Relaxed surfaces of Hf2Sb3Te (P4mm)

Miller indices refer to the conventional cell with roughly a = 4.0 Å, c = 8.4 Å. A slab's termination, or an adsorbate's site, needn't be the most stable one. Unless it was free, the lattice is the bulk crystal's, which may come from another functional.

A (001) slab (2 Hf, 3 Sb and 1 Te atoms), relaxed in RPBE with the first 2 atoms held:
6
Lattice="4.2256 0 0 0 4.2256 0 0 0 21.4838" pbc="T T F"
Sb 2.113 0 10.731
Sb 0 2.113 10.731
Sb 0 0 7.486
Hf 2.113 2.113 8.519
Hf 0 0 12.907
Te 2.113 2.113 14.1

A (001) slab with OH added as an adsorbate (1 H, 4 Hf, 1 O, 6 Sb and 2 Te atoms), relaxed in RPBE with the first 8 atoms held:
14
Lattice="4.2256 4.2256 0 -4.2256 4.2256 0 0 0 21.4838" pbc="T T F"
Te -2.113 2.113 6.134
Te 2.113 2.113 6.134
Hf 0 0 7.327
Hf 0 4.226 7.327
Sb 0 2.113 9.503
Sb -2.113 4.226 9.503
Sb 2.113 4.226 9.503
Sb 0 6.338 9.503
Hf -2.11 2.112 11.693
Sb -0.027 0.029 12.796
Sb -0.179 4.408 12.824
Hf 1.843 2.389 13.505
O 1.846 2.391 15.405
H 1.403 2.856 16.126

A (001) slab with OH added as an adsorbate (1 H, 4 Hf, 1 O, 6 Sb and 2 Te atoms), relaxed in RPBE with the first 8 atoms held:
14
Lattice="4.2256 4.2256 0 -4.2256 4.2256 0 0 0 21.4838" pbc="T T F"
Sb 0 0 6.236
Sb 0 4.226 6.236
Hf -2.113 2.113 7.269
Hf 2.113 2.113 7.269
Sb 0 2.113 9.481
Sb -2.113 4.226 9.481
Sb 2.113 4.226 9.481
Sb 0 6.338 9.481
Hf 0.005 4.231 11.666
Hf -0.018 8.427 11.911
Te 2.12 2.122 12.789
Te 2.087 6.321 12.775
O 0.043 0.059 13.889
H -0.439 7.984 14.544

A (001) slab (4 Hf, 6 Sb and 2 Te atoms), relaxed in RPBE with the first 8 atoms held:
12
Lattice="4.2256 4.2256 0 -4.2256 4.2256 0 0 0 21.4838" pbc="T T F"
Te -2.113 2.113 6.134
Te 2.113 2.113 6.134
Hf 0 0 7.327
Hf 0 4.226 7.327
Sb 0 2.113 9.503
Sb -2.113 4.226 9.503
Sb 2.113 4.226 9.503
Sb 0 6.338 9.503
Hf 2.104 2.122 11.705
Hf 2.113 6.338 11.706
Sb -4.22 4.22 12.743
Sb 0.01 4.213 12.743
